Relaxed surfaces of YNb4S8 (P63/mmc)

Miller indices refer to the conventional cell with roughly a = 6.7 Å, c = 13.6 Å. A slab's termination, or an adsorbate's site, needn't be the most stable one. Unless it was free, the lattice is the bulk crystal's, which may come from another functional.

A (0001) slab with O added as an adsorbate (16 Nb, 1 O, 32 S and 4 Y atoms), relaxed in r2SCAN with the first 43 atoms held:
53
Lattice="6.7272 0 0 0 11.6518 0 0 0 29.0254" pbc="T T F"
Y 0 11.631 6.741
S 3.364 9.711 8.218
S 1.724 1.002 8.262
S 5.003 1.002 8.262
S 0 3.891 8.259
S 3.364 3.904 8.292
S 1.683 6.8 8.288
S 5.044 6.8 8.288
S 0 9.636 8.26
Nb 1.658 2.959 9.836
Nb 5.069 2.959 9.836
Nb 0 5.806 9.819
Nb 3.364 5.843 9.811
Nb 1.754 8.746 9.822
Nb 4.973 8.746 9.822
Nb 0 11.643 9.834
Nb 3.364 11.582 9.834
S 1.704 0.982 11.378
S 5.023 0.982 11.378
S 0 3.893 11.398
S 3.364 3.886 11.399
S 1.668 6.813 11.389
S 5.059 6.813 11.389
S 0 9.669 11.367
S 3.364 9.712 11.417
Y 0 11.629 13.242
Y 3.364 5.849 13.283
S 0 1.94 15.126
S 3.364 1.933 15.128
S 1.659 4.844 15.147
S 5.068 4.844 15.147
S 0 7.765 15.108
S 1.695 10.665 15.136
S 5.032 10.665 15.136
S 3.364 7.809 15.158
Nb 3.364 0.02 16.707
Nb 1.706 2.867 16.689
Nb 5.021 2.867 16.689
Nb 3.364 5.835 16.691
Nb 0 5.896 16.691
Nb 1.61 8.732 16.704
Nb 5.117 8.732 16.704
Nb 0 11.635 16.715
S 0 1.933 18.224
S 1.659 4.862 18.229
S 5.069 4.862 18.228
S 3.364 7.791 18.205
S 1.69 10.676 18.23
S 5.038 10.676 18.23
S 3.364 1.913 18.275
S 0 7.776 18.272
Y 3.372 3.928 20.28
O 3.406 3.96 22.081

A (0001) slab (16 Nb, 32 S and 4 Y atoms), relaxed in r2SCAN with the first 43 atoms held:
52
Lattice="6.7272 0 0 0 11.6518 0 0 0 29.0254" pbc="T T F"
Y 0 11.631 6.741
S 3.364 9.711 8.218
S 1.724 1.002 8.262
S 5.003 1.002 8.262
S 0 3.891 8.259
S 3.364 3.904 8.292
S 1.683 6.8 8.288
S 5.044 6.8 8.288
S 0 9.636 8.26
Nb 1.658 2.959 9.836
Nb 5.069 2.959 9.836
Nb 0 5.806 9.819
Nb 3.364 5.843 9.811
Nb 1.754 8.746 9.822
Nb 4.973 8.746 9.822
Nb 0 11.643 9.834
Nb 3.364 11.582 9.834
S 1.704 0.982 11.378
S 5.023 0.982 11.378
S 0 3.893 11.398
S 3.364 3.886 11.399
S 1.668 6.813 11.389
S 5.059 6.813 11.389
S 0 9.669 11.367
S 3.364 9.712 11.417
Y 0 11.629 13.242
Y 3.364 5.849 13.283
S 0 1.94 15.126
S 3.364 1.933 15.128
S 1.659 4.844 15.147
S 5.068 4.844 15.147
S 0 7.765 15.108
S 1.695 10.665 15.136
S 5.032 10.665 15.136
S 3.364 7.809 15.158
Nb 3.364 0.02 16.707
Nb 1.706 2.867 16.689
Nb 5.021 2.867 16.689
Nb 3.364 5.835 16.691
Nb 0 5.896 16.691
Nb 1.61 8.732 16.704
Nb 5.117 8.732 16.704
Nb 0 11.635 16.715
S 1.593 4.901 18.243
S 5.133 4.9 18.243
S 3.364 7.789 18.224
S 1.68 10.668 18.24
S 5.047 10.668 18.24
S 3.364 1.816 18.302
S 0.001 1.931 18.255
S 0 7.784 18.282
Y 3.364 3.897 19.602

A (0001) slab with CO added as an adsorbate (1 C, 16 Nb, 1 O, 32 S and 4 Y atoms), relaxed in r2SCAN with the first 43 atoms held:
54
Lattice="6.7272 0 0 0 11.6518 0 0 0 29.0254" pbc="T T F"
Y 0 11.631 6.741
S 3.364 9.711 8.218
S 1.724 1.002 8.262
S 5.003 1.002 8.262
S 0 3.891 8.259
S 3.364 3.904 8.292
S 1.683 6.8 8.288
S 5.044 6.8 8.288
S 0 9.636 8.26
Nb 1.658 2.959 9.836
Nb 5.069 2.959 9.836
Nb 0 5.806 9.819
Nb 3.364 5.843 9.811
Nb 1.754 8.746 9.822
Nb 4.973 8.746 9.822
Nb 0 11.643 9.834
Nb 3.364 11.582 9.834
S 1.704 0.982 11.378
S 5.023 0.982 11.378
S 0 3.893 11.398
S 3.364 3.886 11.399
S 1.668 6.813 11.389
S 5.059 6.813 11.389
S 0 9.669 11.367
S 3.364 9.712 11.417
Y 0 11.629 13.242
Y 3.364 5.849 13.283
S 0 1.94 15.126
S 3.364 1.933 15.128
S 1.659 4.844 15.147
S 5.068 4.844 15.147
S 0 7.765 15.108
S 1.695 10.665 15.136
S 5.032 10.665 15.136
S 3.364 7.809 15.158
Nb 3.364 0.02 16.707
Nb 1.706 2.867 16.689
Nb 5.021 2.867 16.689
Nb 3.364 5.835 16.691
Nb 0 5.896 16.691
Nb 1.61 8.732 16.704
Nb 5.117 8.732 16.704
Nb 0 11.635 16.715
S 0 1.924 18.232
S 3.364 7.828 18.247
S 1.682 10.678 18.235
S 5.046 10.678 18.235
S 3.364 1.936 18.265
S 1.637 4.829 18.254
S 5.091 4.828 18.255
S 0 7.767 18.302
Y 3.365 5.839 19.842
C 3.384 7.709 21.532
O 3.392 8.632 22.192

A (0001) slab with CO added as an adsorbate (1 C, 16 Nb, 1 O, 32 S and 4 Y atoms), relaxed in r2SCAN with the first 43 atoms held:
54
Lattice="6.7272 0 0 0 11.6518 0 0 0 29.0254" pbc="T T F"
Y 0 11.631 6.741
S 3.364 9.711 8.218
S 1.724 1.002 8.262
S 5.003 1.002 8.262
S 0 3.891 8.259
S 3.364 3.904 8.292
S 1.683 6.8 8.288
S 5.044 6.8 8.288
S 0 9.636 8.26
Nb 1.658 2.959 9.836
Nb 5.069 2.959 9.836
Nb 0 5.806 9.819
Nb 3.364 5.843 9.811
Nb 1.754 8.746 9.822
Nb 4.973 8.746 9.822
Nb 0 11.643 9.834
Nb 3.364 11.582 9.834
S 1.704 0.982 11.378
S 5.023 0.982 11.378
S 0 3.893 11.398
S 3.364 3.886 11.399
S 1.668 6.813 11.389
S 5.059 6.813 11.389
S 0 9.669 11.367
S 3.364 9.712 11.417
Y 0 11.629 13.242
Y 3.364 5.849 13.283
S 0 1.94 15.126
S 3.364 1.933 15.128
S 1.659 4.844 15.147
S 5.068 4.844 15.147
S 0 7.765 15.108
S 1.695 10.665 15.136
S 5.032 10.665 15.136
S 3.364 7.809 15.158
Nb 3.364 0.02 16.707
Nb 1.706 2.867 16.689
Nb 5.021 2.867 16.689
Nb 3.364 5.835 16.691
Nb 0 5.896 16.691
Nb 1.61 8.732 16.704
Nb 5.117 8.732 16.704
Nb 0 11.635 16.715
S 0 1.93 18.25
S 1.596 4.902 18.242
S 5.137 4.904 18.232
S 3.364 7.79 18.223
S 1.681 10.668 18.239
S 5.046 10.668 18.24
S 3.359 1.82 18.293
S 0 7.788 18.282
Y 3.373 3.924 19.646
C 3.951 5.871 21.257
O 4.31 6.762 21.849

A (0001) slab with CO added as an adsorbate (1 C, 16 Nb, 1 O, 32 S and 4 Y atoms), relaxed in r2SCAN with the first 43 atoms held:
54
Lattice="6.7272 0 0 0 11.6518 0 0 0 29.0254" pbc="T T F"
Y 0 11.631 6.741
S 3.364 9.711 8.218
S 1.724 1.002 8.262
S 5.003 1.002 8.262
S 0 3.891 8.259
S 3.364 3.904 8.292
S 1.683 6.8 8.288
S 5.044 6.8 8.288
S 0 9.636 8.26
Nb 1.658 2.959 9.836
Nb 5.069 2.959 9.836
Nb 0 5.806 9.819
Nb 3.364 5.843 9.811
Nb 1.754 8.746 9.822
Nb 4.973 8.746 9.822
Nb 0 11.643 9.834
Nb 3.364 11.582 9.834
S 1.704 0.982 11.378
S 5.023 0.982 11.378
S 0 3.893 11.398
S 3.364 3.886 11.399
S 1.668 6.813 11.389
S 5.059 6.813 11.389
S 0 9.669 11.367
S 3.364 9.712 11.417
Y 0 11.629 13.242
Y 3.364 5.849 13.283
S 0 1.94 15.126
S 3.364 1.933 15.128
S 1.659 4.844 15.147
S 5.068 4.844 15.147
S 0 7.765 15.108
S 1.695 10.665 15.136
S 5.032 10.665 15.136
S 3.364 7.809 15.158
Nb 3.364 0.02 16.707
Nb 1.706 2.867 16.689
Nb 5.021 2.867 16.689
Nb 3.364 5.835 16.691
Nb 0 5.896 16.691
Nb 1.61 8.732 16.704
Nb 5.117 8.732 16.704
Nb 0 11.635 16.715
S 0 1.927 18.249
S 1.602 4.898 18.242
S 5.125 4.898 18.242
S 3.364 7.788 18.221
S 1.68 10.667 18.24
S 5.047 10.667 18.24
S 3.364 1.818 18.289
S 0 7.787 18.28
Y 3.363 3.878 19.665
C 3.35 2.304 21.698
O 3.343 1.471 22.464
